Relaxed structures from a DFT study of Ru substituting for Al at the (112)[1-10] symmetric tilt grain boundary in θ-CuAl2

They can include metastable forms and reference structures, such as a clean host or a free molecule. Learned potentials proposed many of the starting structures, and made any amorphous part.

A periodic cell (Al91Cu46Ru), relaxed in r2SCAN with the first 26 atoms held:
138
Lattice="8.4873 4.8752 0 0 9.7504 0 0 0 24.1337" pbc="T T T"
Cu 2.206 10.492 0.028
Al 5.259 6.214 0.235
Cu 5.397 8.657 0.212
Al 5.373 11.349 0.301
Al 1.018 3.475 0.866
Al 1.043 8.431 1.056
Cu 7.33 7.245 1.544
Cu 3.241 7.186 1.645
Cu 7.439 12.091 1.563
Cu 3.236 2.311 1.651
Al 3.938 4.649 1.85
Al 6.684 4.675 1.794
Al 3.839 9.618 1.832
Al 6.823 9.653 1.849
Cu 1.075 7.252 22.241
Cu 5.279 7.357 22.188
Al 4.603 9.841 22.171
Cu 5.276 12.266 22.185
Cu 1.073 2.346 22.286
Al 7.438 8.477 22.813
Al 7.352 13.242 23.09
Al 3.236 3.047 23.456
Al 3.141 7.976 23.458
Al 8.261 5.855 23.911
Al 8.46 10.733 23.936
Cu 2.489 5.522 24.067
Al 1.081 1.112 2.406
Al 1.128 5.888 2.397
Al 5.322 7.287 3.097
Al 5.342 12.12 3.079
Cu 7.451 6.034 3.744
Al 2.418 3.529 3.833
Cu 3.228 5.994 3.818
Al 2.438 8.398 3.829
Al 8.244 8.42 3.793
Cu 3.211 10.89 3.837
Cu 7.484 10.921 3.803
Al 8.251 13.32 3.775
Al 5.346 4.726 4.464
Al 5.339 9.609 4.473
Al 1.087 1.22 5.23
Al 1.111 6.079 5.23
Cu 7.47 4.837 5.85
Al 3.981 2.36 5.921
Cu 3.221 4.789 5.91
Al 3.99 7.235 5.904
Al 6.707 7.266 5.862
Cu 3.214 9.676 5.905
Cu 7.46 9.709 5.876
Al 6.693 12.149 5.874
Al 1.103 8.429 6.53
Al 1.092 3.567 6.561
Al 5.34 4.878 7.286
Al 5.338 9.761 7.309
Al 8.277 6.115 7.939
Al 8.275 11.004 7.928
Cu 7.474 13.383 7.933
Cu 3.207 3.602 8.016
Al 2.451 6.048 8.003
Cu 3.228 8.457 7.996
Cu 7.467 8.517 7.95
Al 2.457 10.925 8.013
Al 5.334 7.212 8.619
Al 5.324 12.111 8.64
Al 1.108 8.652 9.328
Al 1.085 3.702 9.393
Al 6.711 4.947 9.848
Al 6.821 9.887 9.912
Al 3.999 9.691 9.996
Cu 3.212 2.335 10.145
Al 3.826 4.781 10.125
Cu 3.172 7.238 10.137
Cu 7.402 7.317 10.082
Cu 7.406 12.299 10.124
Al 0.996 6.093 10.853
Al 1.098 1.379 11.094
Al 5.394 6.598 11.441
Al 5.295 11.587 11.441
Al 0.199 8.663 11.858
Al 8.284 8.673 11.88
Cu 5.757 9.074 11.904
Cu 6.309 4.112 12.128
Cu 3.108 5.961 12.319
Al 3.256 8.405 12.302
Al 3.051 3.305 12.376
Ru 7.56 11.068 12.573
Al 7.416 6.09 13.361
Cu 0.999 2.523 13.617
Cu 1.276 7.433 13.632
Al 1.33 5.02 13.669
Cu 5.28 7.456 13.744
Cu 5.157 12.338 13.732
Al 1.771 9.953 13.834
Al 4.684 5.021 13.895
Al 4.533 10.006 13.914
Al 7.268 9.088 14.353
Al 7.433 13.142 14.364
Al 3.098 2.503 15.144
Al 3.195 7.329 15.181
Al 0.255 1.331 15.85
Cu 0.988 3.769 15.791
Cu 1.029 8.597 15.809
Cu 5.267 3.739 15.895
Al 0.268 6.212 15.85
Al 6.047 6.242 15.917
Cu 5.268 8.662 15.88
Al 6.03 11.121 15.931
Al 3.143 5.008 16.532
Al 3.131 9.903 16.529
Al 7.385 8.581 17.231
Al 7.4 13.41 17.24
Al 1.766 2.496 17.898
Cu 1.024 4.922 17.927
Al 1.786 7.362 17.931
Cu 1.01 9.794 17.903
Cu 5.276 4.938 17.966
Al 4.504 7.389 17.956
Cu 5.252 9.831 17.992
Al 4.472 12.267 17.984
Al 7.388 6.214 18.575
Al 7.389 11.077 18.595
Al 3.146 4.854 19.364
Al 3.126 9.732 19.358
Cu 1.004 1.243 20
Al 0.206 3.624 19.98
Cu 1.011 6.118 20.011
Cu 5.27 6.155 20.046
Al 0.218 8.506 19.987
Al 6.042 3.686 20.052
Al 6.034 8.569 20.064
Cu 5.258 11.016 20.075
Al 3.128 2.506 20.687
Al 3.133 7.392 20.68
Al 7.39 5.943 21.374
Al 7.4 10.927 21.396
Al 1.727 4.75 21.907
Al 1.752 9.659 21.918
Al 4.545 4.929 22.074

A periodic cell (Al91Cu46Ru), relaxed in r2SCAN with the first 26 atoms held:
138
Lattice="8.4873 4.8752 0 0 9.7504 0 0 0 24.1337" pbc="T T T"
Cu 2.206 10.492 0.028
Al 5.259 6.214 0.235
Cu 5.397 8.657 0.212
Al 5.373 11.349 0.301
Al 1.018 3.475 0.866
Al 1.043 8.431 1.056
Cu 7.33 7.245 1.544
Cu 3.241 7.186 1.645
Cu 7.439 12.091 1.563
Cu 3.236 2.311 1.651
Al 3.938 4.649 1.85
Al 6.684 4.675 1.794
Al 3.839 9.618 1.832
Al 6.823 9.653 1.849
Cu 1.075 7.252 22.241
Cu 5.279 7.357 22.188
Al 4.603 9.841 22.171
Cu 5.276 12.266 22.185
Cu 1.073 2.346 22.286
Al 7.438 8.477 22.813
Al 7.352 13.242 23.09
Al 3.236 3.047 23.456
Al 3.141 7.976 23.458
Al 8.261 5.855 23.911
Al 8.46 10.733 23.936
Cu 2.489 5.522 24.067
Al 1.08 1.116 2.413
Al 1.124 5.883 2.4
Al 5.316 7.295 3.095
Al 5.338 12.131 3.084
Cu 7.441 6.045 3.749
Al 2.413 3.537 3.829
Cu 3.216 6.009 3.821
Al 2.431 8.412 3.83
Al 8.242 8.433 3.796
Cu 3.211 10.897 3.837
Cu 7.481 10.934 3.806
Al 8.244 13.334 3.783
Al 5.336 4.737 4.471
Al 5.335 9.617 4.474
Al 1.08 1.234 5.232
Al 1.104 6.109 5.247
Al 3.979 2.382 5.916
Cu 3.213 4.808 5.912
Cu 7.457 4.852 5.856
Al 3.978 7.251 5.908
Al 6.692 7.293 5.874
Cu 3.2 9.697 5.908
Cu 7.459 9.744 5.882
Al 6.697 12.181 5.89
Al 1.095 3.579 6.553
Al 1.062 8.464 6.58
Al 5.348 4.915 7.308
Al 5.319 9.789 7.3
Al 8.222 6.161 7.924
Cu 7.48 8.55 7.946
Cu 3.228 3.639 8.032
Al 2.442 6.061 8.004
Cu 3.165 8.477 7.977
Al 2.408 10.957 7.99
Al 8.247 11.051 7.98
Cu 7.452 13.444 7.995
Al 5.376 7.258 8.596
Al 5.342 12.139 8.643
Al 1.103 3.8 9.37
Al 1.074 8.686 9.466
Al 3.947 9.664 9.948
Al 6.701 9.859 9.86
Cu 3.16 2.359 10.116
Al 4.078 4.769 10.108
Al 7.063 5.035 10.082
Cu 3.272 7.206 10.068
Cu 7.456 7.485 10.181
Cu 7.342 12.214 10.194
Al 1.087 6.358 10.992
Al 1.111 1.361 11.071
Al 5.359 6.838 11.326
Al 5.142 11.448 11.408
Al 0.138 3.982 11.881
Cu 5.94 4.042 11.935
Ru 0.171 8.919 11.892
Al 2.738 8.492 12.081
Cu 6.177 9.165 12.145
Cu 3.22 6.067 12.337
Al 3.14 3.304 12.366
Al 7.459 11.339 12.732
Al 7.517 6.166 12.904
Cu 1.053 2.611 13.676
Cu 1.114 7.274 13.689
Cu 5.304 7.397 13.679
Cu 5.232 12.241 13.727
Al 1.578 9.946 13.811
Al 4.367 9.873 13.825
Al 4.686 4.984 13.918
Al 1.797 4.98 13.973
Al 7.443 13.544 14.344
Al 7.385 8.756 14.426
Al 3.145 2.468 15.136
Al 3.179 7.336 15.068
Cu 1.039 8.575 15.826
Cu 5.257 8.596 15.835
Al 6.006 11.04 15.843
Al 0.272 1.317 15.867
Cu 1.019 3.71 15.887
Cu 5.321 3.708 15.875
Al 0.216 6.193 15.854
Al 6.092 6.207 15.876
Al 3.174 5.019 16.535
Al 3.141 9.87 16.505
Al 7.421 13.394 17.247
Al 7.372 8.534 17.266
Al 1.815 2.461 17.936
Cu 1.025 4.914 17.933
Al 1.79 7.341 17.93
Al 4.506 7.354 17.944
Cu 1.034 9.774 17.925
Al 4.515 12.229 17.948
Cu 5.288 4.918 17.952
Cu 5.26 9.79 17.96
Al 7.402 6.179 18.573
Al 7.384 11.046 18.583
Al 3.154 4.848 19.359
Al 3.145 9.721 19.351
Cu 1.016 1.23 20.013
Al 0.209 3.605 19.988
Al 6.049 3.668 20.045
Cu 1.008 6.104 20.011
Cu 5.276 6.134 20.044
Al 0.228 8.491 19.996
Al 6.033 8.554 20.058
Cu 5.27 11 20.061
Al 3.138 2.499 20.684
Al 3.14 7.376 20.676
Al 7.391 5.947 21.373
Al 7.398 10.928 21.396
Al 1.724 4.748 21.912
Al 1.763 9.656 21.921
Al 4.551 4.924 22.074

A periodic cell (Al91Cu46Ru), relaxed in r2SCAN with the first 26 atoms held:
138
Lattice="8.4873 4.8752 0 0 9.7504 0 0 0 24.1337" pbc="T T T"
Cu 2.206 10.492 0.028
Al 5.259 6.214 0.235
Cu 5.397 8.657 0.212
Al 5.373 11.349 0.301
Al 1.018 3.475 0.866
Al 1.043 8.431 1.056
Cu 7.33 7.245 1.544
Cu 3.241 7.186 1.645
Cu 7.439 12.091 1.563
Cu 3.236 2.311 1.651
Al 3.938 4.649 1.85
Al 6.684 4.675 1.794
Al 3.839 9.618 1.832
Al 6.823 9.653 1.849
Cu 1.075 7.252 22.241
Cu 5.279 7.357 22.188
Al 4.603 9.841 22.171
Cu 5.276 12.266 22.185
Cu 1.073 2.346 22.286
Al 7.438 8.477 22.813
Al 7.352 13.242 23.09
Al 3.236 3.047 23.456
Al 3.141 7.976 23.458
Al 8.261 5.855 23.911
Al 8.46 10.733 23.936
Cu 2.489 5.522 24.067
Al 1.09 1.115 2.413
Al 1.13 5.885 2.395
Al 5.323 7.283 3.094
Al 5.35 12.12 3.083
Cu 7.456 6.033 3.749
Al 2.429 3.524 3.837
Cu 3.228 5.995 3.82
Al 2.448 8.399 3.837
Al 8.255 8.418 3.794
Cu 3.231 10.884 3.839
Cu 7.497 10.919 3.802
Al 8.259 13.32 3.771
Al 5.352 4.731 4.468
Al 5.361 9.6 4.478
Al 1.109 1.21 5.227
Al 1.12 6.083 5.24
Al 4.01 2.362 5.912
Cu 3.233 4.791 5.914
Cu 7.484 4.834 5.853
Al 4.002 7.229 5.912
Al 6.719 7.267 5.882
Cu 3.244 9.672 5.91
Cu 7.486 9.704 5.88
Al 6.721 12.143 5.871
Al 1.12 8.439 6.547
Al 1.124 3.552 6.558
Al 5.365 4.882 7.293
Al 5.364 9.75 7.316
Al 8.303 6.12 7.921
Cu 7.5 13.386 7.938
Cu 3.255 3.598 8.024
Al 2.49 6.036 8.025
Cu 3.234 8.456 7.997
Cu 7.506 8.508 7.961
Al 2.477 10.93 8.002
Al 8.308 11 7.955
Al 5.364 7.217 8.643
Al 5.367 12.1 8.629
Al 1.129 3.736 9.385
Al 1.132 8.645 9.377
Al 6.822 4.979 9.878
Al 6.806 9.846 9.889
Al 3.95 9.687 10.012
Cu 3.206 2.342 10.147
Al 3.991 4.772 10.11
Cu 3.252 7.226 10.131
Cu 7.442 7.368 10.122
Cu 7.43 12.239 10.136
Al 1.109 1.326 11.001
Al 1.042 6.176 10.963
Al 5.427 6.664 11.437
Al 5.302 11.509 11.423
Cu 6.015 4.074 11.921
Al 8.479 8.666 11.919
Al 0.029 8.774 11.856
Cu 6.029 9.121 12.094
Cu 3.166 6.029 12.331
Al 3.07 8.46 12.251
Al 3.211 3.334 12.377
Ru 7.599 6.179 12.7
Al 7.408 11.03 13.263
Cu 1.073 7.388 13.585
Cu 1.186 2.609 13.673
Cu 5.105 7.479 13.703
Al 1.561 9.97 13.748
Cu 5.277 12.315 13.752
Al 1.623 5.004 13.851
Al 4.765 5.056 13.852
Al 4.428 9.998 13.918
Al 7.362 13.853 14.336
Al 7.346 8.368 14.402
Al 3.09 7.341 15.142
Al 3.165 2.515 15.17
Al 0.215 1.351 15.797
Cu 0.98 8.63 15.779
Cu 1.002 3.737 15.863
Cu 5.268 3.785 15.882
Al 0.24 6.221 15.851
Al 6.006 6.256 15.91
Cu 5.221 8.635 15.869
Al 6.045 11.101 15.885
Al 3.126 5.041 16.541
Al 3.111 9.897 16.512
Al 7.359 8.552 17.248
Al 7.382 13.452 17.226
Al 1.779 2.488 17.929
Cu 0.997 4.928 17.93
Al 1.749 7.381 17.9
Cu 1.005 9.814 17.899
Al 4.497 12.269 17.945
Cu 5.247 4.952 17.98
Al 4.463 7.394 17.974
Cu 5.251 9.829 17.962
Al 7.375 6.214 18.579
Al 7.372 11.09 18.581
Al 3.124 9.731 19.347
Al 3.126 4.862 19.369
Cu 1.003 1.244 20.007
Al 0.193 3.624 19.985
Al 6.037 3.686 20.045
Cu 0.993 6.128 20.002
Al 0.212 8.515 19.983
Cu 5.253 6.157 20.055
Al 6.02 8.574 20.06
Cu 5.256 11.018 20.06
Al 3.123 2.509 20.681
Al 3.129 7.398 20.681
Al 7.383 5.939 21.372
Al 7.391 10.929 21.398
Al 1.719 4.752 21.907
Al 1.759 9.659 21.915
Al 4.541 4.929 22.079

A periodic cell (Al91Cu46Ru), relaxed in r2SCAN with the first 26 atoms held:
138
Lattice="8.4873 4.8752 0 0 9.7504 0 0 0 24.1337" pbc="T T T"
Cu 2.206 10.492 0.028
Al 5.259 6.214 0.235
Cu 5.397 8.657 0.212
Al 5.373 11.349 0.301
Al 1.018 3.475 0.866
Al 1.043 8.431 1.056
Cu 7.33 7.245 1.544
Cu 3.241 7.186 1.645
Cu 7.439 12.091 1.563
Cu 3.236 2.311 1.651
Al 3.938 4.649 1.85
Al 6.684 4.675 1.794
Al 3.839 9.618 1.832
Al 6.823 9.653 1.849
Cu 1.075 7.252 22.241
Cu 5.279 7.357 22.188
Al 4.603 9.841 22.171
Cu 5.276 12.266 22.185
Cu 1.073 2.346 22.286
Al 7.438 8.477 22.813
Al 7.352 13.242 23.09
Al 3.236 3.047 23.456
Al 3.141 7.976 23.458
Al 8.261 5.855 23.911
Al 8.46 10.733 23.936
Cu 2.489 5.522 24.067
Al 1.075 1.111 2.411
Al 1.121 5.888 2.399
Al 5.312 7.29 3.095
Al 5.336 12.126 3.077
Al 2.405 3.535 3.826
Cu 3.211 6 3.82
Cu 7.438 6.038 3.751
Al 2.425 8.403 3.824
Al 8.232 8.425 3.802
Cu 3.203 10.895 3.838
Cu 7.473 10.928 3.806
Al 8.241 13.325 3.778
Al 5.324 4.733 4.464
Al 5.328 9.607 4.471
Al 1.075 1.223 5.233
Al 1.09 6.09 5.24
Al 3.962 2.372 5.916
Cu 3.188 4.801 5.914
Cu 7.446 4.853 5.854
Al 3.968 7.241 5.909
Al 6.686 7.282 5.879
Cu 3.203 9.679 5.903
Cu 7.443 9.711 5.878
Al 6.668 12.161 5.878
Al 1.075 8.442 6.532
Al 1.051 3.561 6.57
Al 5.306 4.902 7.286
Al 5.332 9.774 7.314
Al 8.196 11.02 7.935
Cu 7.449 13.411 7.937
Cu 3.156 3.602 8.006
Al 2.396 6.062 7.995
Al 8.222 6.143 7.968
Cu 3.205 8.481 7.998
Cu 7.431 8.521 7.984
Al 2.43 10.933 7.994
Al 5.345 12.116 8.614
Al 5.33 7.241 8.652
Al 1.075 8.744 9.319
Al 1.038 3.651 9.42
Al 6.637 4.958 9.844
Al 3.866 4.746 10.043
Al 4.063 9.653 10.018
Al 7 9.853 10.043
Cu 3.239 2.297 10.09
Cu 3.149 7.274 10.113
Cu 7.354 7.293 10.223
Cu 7.383 12.356 10.211
Al 0.963 6.139 10.624
Al 1.147 1.5 11.138
Al 5.208 6.561 11.414
Al 5.247 11.619 11.389
Al 0.268 8.814 11.847
Ru 0.172 4.054 11.868
Cu 5.88 8.99 11.948
Cu 6.33 4.177 12.14
Cu 2.895 5.849 12.158
Al 2.965 3.296 12.306
Al 3.247 8.32 12.344
Al 7.471 6.393 12.82
Al 7.582 11.107 12.759
Cu 1.085 2.433 13.729
Cu 1.174 7.441 13.664
Cu 5.289 7.41 13.745
Cu 5.302 12.315 13.698
Al 1.517 4.96 13.87
Al 4.532 5.006 13.854
Al 1.876 9.926 13.89
Al 4.599 9.967 13.885
Al 7.436 8.733 14.329
Al 7.451 13.555 14.421
Al 3.183 2.513 15.1
Al 3.199 7.347 15.174
Al 0.238 1.299 15.838
Cu 1.065 8.602 15.84
Cu 1.029 3.698 15.879
Cu 5.299 3.736 15.861
Al 0.293 6.213 15.876
Al 6.037 6.204 15.866
Cu 5.332 8.639 15.861
Al 6.109 11.097 15.871
Al 3.16 5.013 16.512
Al 3.184 9.905 16.529
Al 7.413 8.541 17.257
Al 7.411 13.416 17.263
Al 1.814 2.467 17.942
Cu 1.05 4.913 17.945
Al 1.82 7.354 17.935
Al 4.529 7.377 17.944
Cu 1.038 9.795 17.917
Al 4.521 12.248 17.948
Cu 5.277 4.925 17.959
Cu 5.297 9.823 17.963
Al 7.398 6.188 18.573
Al 7.413 11.067 18.585
Al 3.157 9.734 19.348
Al 3.163 4.853 19.365
Cu 1.015 1.231 20.012
Al 0.218 3.613 19.99
Al 6.05 3.679 20.048
Cu 1.022 6.116 20.015
Cu 5.279 6.15 20.043
Al 0.228 8.497 19.991
Al 6.043 8.564 20.062
Cu 5.279 11.007 20.066
Al 3.139 2.496 20.684
Al 3.146 7.394 20.68
Al 7.391 5.941 21.373
Al 7.407 10.932 21.397
Al 1.733 4.748 21.911
Al 1.752 9.657 21.926
Al 4.549 4.927 22.071

A periodic cell (Al91Cu46Ru), relaxed in r2SCAN with the first 26 atoms held:
138
Lattice="8.4873 4.8752 0 0 9.7504 0 0 0 24.1337" pbc="T T T"
Cu 2.206 10.492 0.028
Al 5.259 6.214 0.235
Cu 5.397 8.657 0.212
Al 5.373 11.349 0.301
Al 1.018 3.475 0.866
Al 1.043 8.431 1.056
Cu 7.33 7.245 1.544
Cu 3.241 7.186 1.645
Cu 7.439 12.091 1.563
Cu 3.236 2.311 1.651
Al 3.938 4.649 1.85
Al 6.684 4.675 1.794
Al 3.839 9.618 1.832
Al 6.823 9.653 1.849
Cu 1.075 7.252 22.241
Cu 5.279 7.357 22.188
Al 4.603 9.841 22.171
Cu 5.276 12.266 22.185
Cu 1.073 2.346 22.286
Al 7.438 8.477 22.813
Al 7.352 13.242 23.09
Al 3.236 3.047 23.456
Al 3.141 7.976 23.458
Al 8.261 5.855 23.911
Al 8.46 10.733 23.936
Cu 2.489 5.522 24.067
Al 1.083 1.112 2.41
Al 1.122 5.884 2.398
Al 5.319 7.296 3.092
Al 5.345 12.134 3.078
Cu 7.447 6.048 3.742
Al 2.413 3.542 3.824
Cu 3.218 6.014 3.811
Al 2.439 8.415 3.829
Al 8.24 8.434 3.798
Cu 3.223 10.902 3.837
Cu 7.479 10.931 3.808
Al 8.252 13.332 3.778
Al 5.34 4.748 4.467
Al 5.346 9.617 4.478
Al 1.09 1.232 5.222
Al 1.105 6.107 5.234
Cu 7.468 4.86 5.845
Al 3.988 2.398 5.905
Cu 3.21 4.817 5.895
Al 3.996 7.261 5.9
Al 6.691 7.285 5.879
Cu 3.231 9.704 5.908
Cu 7.456 9.72 5.889
Al 6.689 12.19 5.871
Al 1.092 3.571 6.531
Al 1.086 8.47 6.52
Al 5.345 5.002 7.284
Al 5.345 9.759 7.346
Al 8.25 6.146 7.948
Al 8.227 11.049 7.887
Cu 3.242 3.649 8.008
Al 2.44 6.085 7.956
Cu 3.233 8.493 7.979
Cu 7.456 8.492 7.971
Al 2.463 10.966 7.975
Cu 7.439 13.47 7.978
Al 5.354 12.143 8.613
Al 5.336 7.255 8.912
Al 1.102 3.573 9.303
Al 1.095 8.791 9.272
Al 6.798 9.878 9.871
Al 6.796 5.038 10.012
Cu 3.236 2.342 10.112
Al 3.92 4.794 10.089
Cu 3.07 7.315 10.111
Al 3.892 9.663 10.089
Cu 7.378 12.31 10.197
Cu 7.5 7.427 10.298
Al 0.948 6.136 10.368
Al 1.185 1.373 11.085
Ru 5.248 6.383 11.41
Al 5.258 11.534 11.408
Al 0.417 8.637 11.825
Al 0.224 4.022 11.908
Cu 6.061 8.993 11.981
Cu 2.695 5.697 12.057
Cu 6.46 3.953 12.163
Al 3.079 3.139 12.404
Al 3.425 8.079 12.391
Al 7.36 6.273 12.783
Al 7.475 11.193 12.949
Cu 1.016 2.444 13.649
Al 4.685 5.086 13.613
Cu 1.214 7.312 13.69
Cu 5.233 12.303 13.744
Cu 5.364 7.469 13.825
Al 1.889 9.861 13.823
Al 4.604 9.94 13.88
Al 1.836 4.923 14.09
Al 7.429 8.73 14.452
Al 7.441 13.612 14.459
Al 3.152 2.458 15.155
Al 3.22 7.335 15.226
Al 0.251 1.247 15.808
Cu 5.26 3.767 15.845
Cu 1.048 8.565 15.82
Cu 1 3.632 15.899
Al 0.229 6.173 15.855
Al 6.038 6.188 15.888
Cu 5.301 8.632 15.915
Al 6.058 11.106 15.882
Al 3.148 9.871 16.537
Al 3.151 4.972 16.564
Al 7.386 8.523 17.311
Al 7.385 13.399 17.259
Cu 1.022 4.89 17.945
Al 1.788 7.327 17.928
Cu 1.021 9.755 17.921
Al 1.804 2.434 17.952
Cu 5.261 4.919 17.963
Al 4.512 7.374 17.97
Cu 5.271 9.824 17.981
Al 4.505 12.249 17.958
Al 7.388 6.159 18.578
Al 7.393 11.057 18.594
Al 3.142 4.835 19.38
Al 3.139 9.723 19.357
Cu 1.004 1.216 20.014
Al 0.206 3.597 19.997
Al 6.038 3.67 20.046
Cu 1.008 6.103 20.016
Cu 5.266 6.141 20.048
Al 0.216 8.486 19.995
Al 6.035 8.563 20.074
Cu 5.265 11.004 20.076
Al 3.129 2.489 20.692
Al 3.135 7.38 20.683
Al 7.383 5.937 21.377
Al 7.396 10.926 21.401
Al 1.724 4.744 21.916
Al 1.752 9.651 21.925
Al 4.544 4.925 22.075

A periodic cell (Al91Cu46Ru), relaxed in r2SCAN with the first 26 atoms held:
138
Lattice="8.4873 4.8752 0 0 9.7504 0 0 0 24.1337" pbc="T T T"
Cu 2.206 10.492 0.028
Al 5.259 6.214 0.235
Cu 5.397 8.657 0.212
Al 5.373 11.349 0.301
Al 1.018 3.475 0.866
Al 1.043 8.431 1.056
Cu 7.33 7.245 1.544
Cu 3.241 7.186 1.645
Cu 7.439 12.091 1.563
Cu 3.236 2.311 1.651
Al 3.938 4.649 1.85
Al 6.684 4.675 1.794
Al 3.839 9.618 1.832
Al 6.823 9.653 1.849
Cu 1.075 7.252 22.241
Cu 5.279 7.357 22.188
Al 4.603 9.841 22.171
Cu 5.276 12.266 22.185
Cu 1.073 2.346 22.286
Al 7.438 8.477 22.813
Al 7.352 13.242 23.09
Al 3.236 3.047 23.456
Al 3.141 7.976 23.458
Al 8.261 5.855 23.911
Al 8.46 10.733 23.936
Cu 2.489 5.522 24.067
Al 1.084 1.113 2.412
Al 1.129 5.886 2.398
Al 5.32 7.306 3.089
Al 5.343 12.136 3.077
Cu 7.448 6.055 3.745
Al 2.42 3.549 3.835
Cu 3.231 6.017 3.819
Al 2.438 8.42 3.836
Al 8.251 8.441 3.794
Cu 3.219 10.909 3.838
Cu 7.483 10.941 3.799
Al 8.254 13.34 3.773
Al 5.346 4.744 4.465
Al 5.343 9.626 4.473
Al 1.091 1.252 5.227
Al 1.109 6.123 5.227
Cu 7.47 4.871 5.848
Al 3.989 2.405 5.917
Cu 3.219 4.837 5.917
Al 3.984 7.278 5.913
Al 6.707 7.302 5.869
Cu 3.224 9.721 5.916
Cu 7.463 9.744 5.872
Al 6.7 12.188 5.875
Al 1.098 8.467 6.532
Al 1.091 3.598 6.552
Al 5.345 4.944 7.285
Al 5.344 9.825 7.324
Al 8.256 6.168 7.949
Al 8.279 11.057 7.924
Cu 3.204 3.666 8.011
Al 2.441 6.114 8.007
Cu 3.217 8.528 8.006
Cu 7.468 8.559 7.951
Al 2.434 10.998 7.994
Cu 7.47 13.433 7.954
Al 5.327 7.273 8.627
Al 5.339 12.181 8.645
Al 1.09 8.728 9.33
Al 1.054 3.752 9.398
Al 6.682 5 9.849
Al 6.791 9.945 9.863
Al 3.944 9.765 10.022
Cu 3.191 2.425 10.127
Al 3.815 4.857 10.122
Cu 3.167 7.317 10.14
Cu 7.38 7.406 10.145
Cu 7.41 12.342 10.242
Al 1.004 6.184 10.848
Al 1.121 1.501 11.116
Al 5.335 6.646 11.425
Al 5.233 11.691 11.393
Al 0.221 8.875 11.857
Cu 5.828 9.112 11.887
Al 8.297 8.747 11.989
Cu 6.309 4.26 12.138
Cu 3.034 6.041 12.348
Al 3.239 8.482 12.308
Al 3.071 3.381 12.377
Al 7.411 11.222 12.98
Al 7.377 6.379 13.34
Cu 1.084 2.531 13.649
Cu 1.153 7.483 13.595
Cu 5.197 7.495 13.733
Cu 5.232 12.421 13.702
Al 1.429 5.005 13.813
Al 4.628 5.067 13.928
Al 1.869 9.986 13.908
Al 4.71 10.009 13.885
Ru 7.406 9.197 14.407
Al 7.41 13.627 14.469
Al 3.191 2.486 15.139
Al 3.131 7.312 15.141
Cu 1.024 8.566 15.818
Al 0.261 1.327 15.852
Cu 1.117 3.692 15.861
Cu 5.296 3.716 15.906
Al 0.254 6.146 15.883
Al 6.041 6.263 15.913
Cu 5.184 8.619 15.9
Al 6.078 11.045 15.909
Al 3.159 5.008 16.537
Al 3.137 9.88 16.541
Al 7.397 8.596 17.067
Al 7.403 13.363 17.287
Al 1.795 2.449 17.93
Al 1.784 7.325 17.934
Cu 1.009 9.763 17.914
Cu 1.045 4.88 17.959
Cu 5.286 4.918 17.97
Al 4.495 7.365 17.965
Cu 5.255 9.796 18
Al 4.504 12.231 17.973
Al 7.394 6.254 18.532
Al 7.396 11.002 18.605
Al 3.161 4.842 19.378
Al 3.129 9.716 19.365
Cu 1 1.224 20.001
Al 0.205 3.606 19.988
Cu 1.018 6.1 20.019
Cu 5.285 6.141 20.043
Al 0.221 8.479 19.995
Al 6.05 3.665 20.054
Al 6.04 8.556 20.07
Cu 5.264 11 20.075
Al 3.129 2.488 20.691
Al 3.14 7.376 20.689
Al 7.393 5.926 21.368
Al 7.401 10.927 21.401
Al 1.732 4.743 21.912
Al 1.753 9.656 21.921
Al 4.551 4.927 22.073
